Relaxed structures: R-3 MgTiO3(0001) on P-3m1 Ge2Sb2Te5(0001)

3 cells of MgTiO3(0001) on 4 of Ge2Sb2Te5(0001), with [01-10] along [11-20]; the film is strained by −2.9% and −2.9% in the plane and +2.2% along its normal. The learned potential PET-MAD placed the film on the substrate, for up to three pairs of terminations. DFT then relaxed up to 6 Å on each side of the interface, with the rest of the substrate held and the rest of the film rigid, and the same atoms of each slab alone.

The interface (16 Ge, 24 Mg, 72 O, 16 Sb, 40 Te and 24 Ti atoms), relaxed in r2SCAN+rVV10:
192
Lattice="8.4865 0 0 -4.2433 7.3495 0 0 0 64.8" pbc="T T F"
Te 2.125 1.227 6.573
Te 6.368 1.227 6.573
Te 0.003 4.902 6.573
Te 4.247 4.902 6.573
Sb 0.006 0.004 8.279
Sb 4.249 0.004 8.279
Sb -2.116 3.679 8.279
Sb 2.127 3.679 8.279
Te 0.002 2.452 10.295
Te 4.245 2.452 10.295
Te -2.12 6.127 10.295
Te 2.124 6.127 10.295
Ge 2.122 1.225 11.954
Ge 6.365 1.225 11.954
Ge 0 4.9 11.954
Ge 4.243 4.9 11.954
Te 0 0 13.673
Te 4.243 0 13.673
Te -2.122 3.675 13.673
Te 2.122 3.675 13.673
Ge 0 2.45 15.392
Ge 4.243 2.45 15.392
Ge -2.122 6.125 15.392
Ge 2.122 6.125 15.392
Te 2.122 1.225 17.051
Te 6.365 1.225 17.051
Te 0 4.9 17.051
Te 4.243 4.9 17.051
Sb 0 0 19.08
Sb 4.243 0 19.08
Sb -2.122 3.675 19.08
Sb 2.122 3.675 19.08
Te 0 2.45 20.783
Te 4.243 2.45 20.783
Te -2.122 6.125 20.783
Te 2.122 6.125 20.783
Te 2.122 1.225 23.894
Te 6.365 1.225 23.894
Te 0 4.9 23.894
Te 4.243 4.9 23.894
Sb 0 0 25.596
Sb 4.243 0 25.596
Sb -2.122 3.675 25.596
Sb 2.122 3.675 25.596
Te 0 2.45 27.625
Te 4.243 2.45 27.625
Te -2.122 6.125 27.625
Te 2.122 6.125 27.625
Ge 2.122 1.225 29.285
Ge 6.365 1.225 29.285
Ge 0 4.9 29.285
Ge 4.243 4.9 29.285
Te 0 0 31.004
Te 4.243 0 31.004
Te -2.122 3.675 31.004
Te 2.122 3.675 31.004
Ge 0 2.45 32.722
Ge 4.243 2.45 32.722
Ge -2.122 6.125 32.722
Ge 2.122 6.125 32.722
Te 2.145 1.212 34.408
Te 6.368 1.201 34.411
Te 0.034 4.882 34.39
Te 4.269 4.902 34.397
Sb 4.321 0.091 36.407
Sb 6.307 3.679 36.429
Sb 4.228 7.236 36.383
Sb 2.116 3.713 36.453
Te 0.013 2.434 38.036
Te -2.109 6.09 38.088
Te 4.293 2.438 38.197
Te 2.15 6.118 38.196
Mg 0.692 3.416 40.688
Mg 4.962 5.864 40.693
O 0.78 1.644 41.32
O 3.358 1.82 41.313
O 6.495 1.914 41.299
O 4.998 4.093 41.317
O -0.877 4.265 41.285
O 2.212 4.359 41.274
O 0.757 6.512 41.302
O 3.401 6.7 41.322
O -2.046 6.803 41.371
Mg 4.954 0.968 41.932
Ti 7.79 0.976 42.142
Ti 3.518 3.418 42.139
Ti -0.703 5.857 42.151
Ti 6.395 3.442 42.621
Ti 2.128 5.828 42.618
Ti 2.083 0.981 42.65
O 3.565 0.101 43.48
O 6.394 0.193 43.46
O 4.897 2.605 43.461
O 0.625 0.278 43.586
O -0.783 2.488 43.562
O 2.259 2.604 43.572
O 3.466 4.922 43.564
O -1.973 5.049 43.576
O 0.646 5.169 43.56
Mg 0.705 3.419 44.521
Mg 4.95 5.865 44.522
Mg 4.954 0.97 44.639
Mg 7.784 0.978 45.037
Mg 3.526 3.418 45.034
Mg -0.701 5.862 45.037
O 3.613 1.646 46.012
O 6.206 1.79 46.012
O 0.79 1.922 46.013
O -0.63 4.096 46.012
O 1.962 4.24 46.012
O 5.033 4.372 46.013
O 3.613 6.545 46.012
O -2.281 6.69 46.012
O 0.79 6.822 46.013
Ti 2.122 0.969 46.857
Ti 6.365 3.419 46.857
Ti 2.122 5.869 46.857
Ti 4.951 0.969 47.446
Ti 0.708 3.419 47.446
Ti 4.951 5.869 47.446
O 6.282 0.016 48.291
O 0.867 0.15 48.289
O 3.459 0.292 48.289
O 2.038 2.466 48.291
O 5.11 2.6 48.289
O -0.785 2.742 48.289
O -2.205 4.915 48.291
O 0.867 5.05 48.289
O 3.459 5.192 48.289
Mg 7.78 0.97 49.231
Mg 3.536 3.419 49.231
Mg -0.707 5.869 49.231
Mg 2.122 0.969 49.774
Mg 6.366 3.419 49.774
Mg 2.122 5.869 49.774
O 6.442 1.646 50.714
O 0.548 1.79 50.714
O 3.619 1.922 50.715
O 2.198 4.096 50.714
O 4.791 4.24 50.714
O -0.625 4.372 50.715
O -2.045 6.545 50.714
O 0.548 6.69 50.714
O 3.619 6.822 50.715
Ti 4.951 0.969 51.558
Ti 0.708 3.419 51.558
Ti 4.951 5.869 51.558
Ti 7.78 0.969 52.148
Ti 3.537 3.419 52.148
Ti -0.707 5.869 52.148
O 0.624 0.016 52.992
O 3.696 0.15 52.991
O 6.288 0.292 52.991
O 4.867 2.466 52.992
O -0.547 2.6 52.991
O 2.044 2.742 52.991
O 0.624 4.915 52.992
O 3.696 5.05 52.991
O -2.199 5.192 52.991
Mg 2.121 0.97 53.956
Mg 6.365 3.42 53.956
Mg 2.121 5.87 53.956
Mg 4.951 0.97 54.462
Mg 0.707 3.419 54.462
Mg 4.951 5.869 54.462
O 0.771 1.674 55.442
O 3.408 1.787 55.441
O 6.431 1.897 55.442
O 5.014 4.124 55.442
O -0.835 4.237 55.441
O 2.188 4.347 55.442
O 0.771 6.574 55.442
O 3.408 6.687 55.441
O -2.056 6.797 55.442
Ti 7.78 0.968 56.335
Ti 3.537 3.418 56.335
Ti -0.706 5.868 56.335
Ti 2.123 0.968 56.822
Ti 6.366 3.418 56.822
Ti 2.123 5.868 56.822
O 3.41 0.015 57.699
O 6.549 0.11 57.698
O 0.653 0.329 57.697
O -0.833 2.465 57.699
O 2.305 2.559 57.698
O 4.896 2.779 57.697
O 3.41 4.915 57.699
O -1.938 5.009 57.698
O 0.653 5.229 57.697
Mg 4.953 0.968 58.159
Mg 0.709 3.418 58.159
Mg 4.953 5.867 58.159

The strained slab of R-3 MgTiO3(0001) alone (24 Mg, 72 O and 24 Ti atoms), relaxed in r2SCAN+rVV10:
120
Lattice="8.4865 0 0 -4.2433 7.3495 0 0 0 30.72" pbc="T T F"
Mg 4.939 0.973 6.752
Mg 0.695 3.423 6.752
Mg 4.939 5.871 6.752
O 0.749 1.607 7.159
O 3.339 1.834 7.158
O 6.485 1.927 7.158
O 4.993 4.055 7.158
O -0.905 4.284 7.157
O 2.241 4.377 7.158
O 0.749 6.506 7.158
O 3.339 6.734 7.157
O -2.002 6.827 7.159
Ti 7.768 0.972 8.036
Ti 3.524 3.422 8.036
Ti -0.719 5.872 8.036
Ti 2.11 0.973 8.52
Ti 6.353 3.422 8.52
Ti 2.11 5.872 8.52
O 3.462 0.045 9.417
O 6.48 0.157 9.416
O 0.631 0.266 9.417
O -0.781 2.496 9.416
O 2.237 2.607 9.416
O 4.874 2.715 9.417
O 3.462 4.946 9.416
O -2.006 5.057 9.416
O 0.631 5.165 9.417
Mg 4.939 0.973 10.399
Mg 0.696 3.423 10.399
Mg 4.939 5.872 10.399
Mg 7.768 0.973 10.914
Mg 3.525 3.423 10.914
Mg -0.719 5.873 10.914
O 3.601 1.65 11.87
O 6.194 1.794 11.869
O 0.778 1.926 11.87
O -0.642 4.099 11.87
O 1.95 4.244 11.869
O 5.021 4.376 11.87
O 3.601 6.549 11.87
O -2.293 6.694 11.869
O 0.778 6.826 11.87
Ti 2.11 0.973 12.714
Ti 6.353 3.423 12.714
Ti 2.11 5.873 12.714
Ti 4.939 0.973 13.304
Ti 0.696 3.423 13.304
Ti 4.939 5.873 13.304
O 6.27 0.02 14.148
O 0.855 0.154 14.147
O 3.447 0.296 14.147
O 2.026 2.47 14.148
O 5.098 2.604 14.147
O -0.797 2.746 14.147
O -2.217 4.919 14.148
O 0.855 5.054 14.147
O 3.447 5.196 14.147
Mg 7.768 0.973 15.088
Mg 3.524 3.423 15.088
Mg -0.719 5.873 15.088
Mg 2.11 0.973 15.632
Mg 6.354 3.423 15.632
Mg 2.11 5.873 15.632
O 6.43 1.65 16.571
O 0.536 1.794 16.571
O 3.607 1.926 16.572
O 2.186 4.099 16.571
O 4.779 4.244 16.571
O -0.637 4.376 16.572
O -2.057 6.549 16.571
O 0.536 6.694 16.571
O 3.607 6.826 16.572
Ti 4.939 0.973 17.416
Ti 0.696 3.423 17.416
Ti 4.939 5.873 17.416
Ti 7.768 0.973 18.005
Ti 3.525 3.423 18.005
Ti -0.719 5.873 18.005
O 0.612 0.02 18.85
O 3.684 0.154 18.848
O 6.275 0.296 18.849
O 4.855 2.47 18.85
O -0.559 2.604 18.848
O 2.032 2.746 18.849
O 0.612 4.919 18.85
O 3.684 5.054 18.848
O -2.211 5.196 18.849
Mg 2.109 0.974 19.814
Mg 6.353 3.424 19.814
Mg 2.109 5.873 19.814
Mg 4.939 0.973 20.319
Mg 0.695 3.423 20.319
Mg 4.939 5.873 20.319
O 0.759 1.678 21.299
O 3.396 1.791 21.298
O 6.419 1.901 21.299
O 5.002 4.128 21.299
O -0.847 4.241 21.298
O 2.176 4.351 21.299
O 0.759 6.577 21.299
O 3.396 6.691 21.298
O -2.068 6.8 21.299
Ti 7.768 0.972 22.193
Ti 3.525 3.422 22.193
Ti -0.718 5.872 22.193
Ti 2.111 0.972 22.679
Ti 6.354 3.422 22.679
Ti 2.111 5.871 22.679
O 3.398 0.019 23.557
O 6.537 0.113 23.555
O 0.641 0.333 23.555
O -0.845 2.469 23.557
O 2.293 2.563 23.555
O 4.884 2.783 23.555
O 3.398 4.919 23.557
O -1.95 5.013 23.555
O 0.641 5.233 23.555
Mg 4.941 0.971 24.016
Mg 0.697 3.421 24.016
Mg 4.941 5.871 24.016
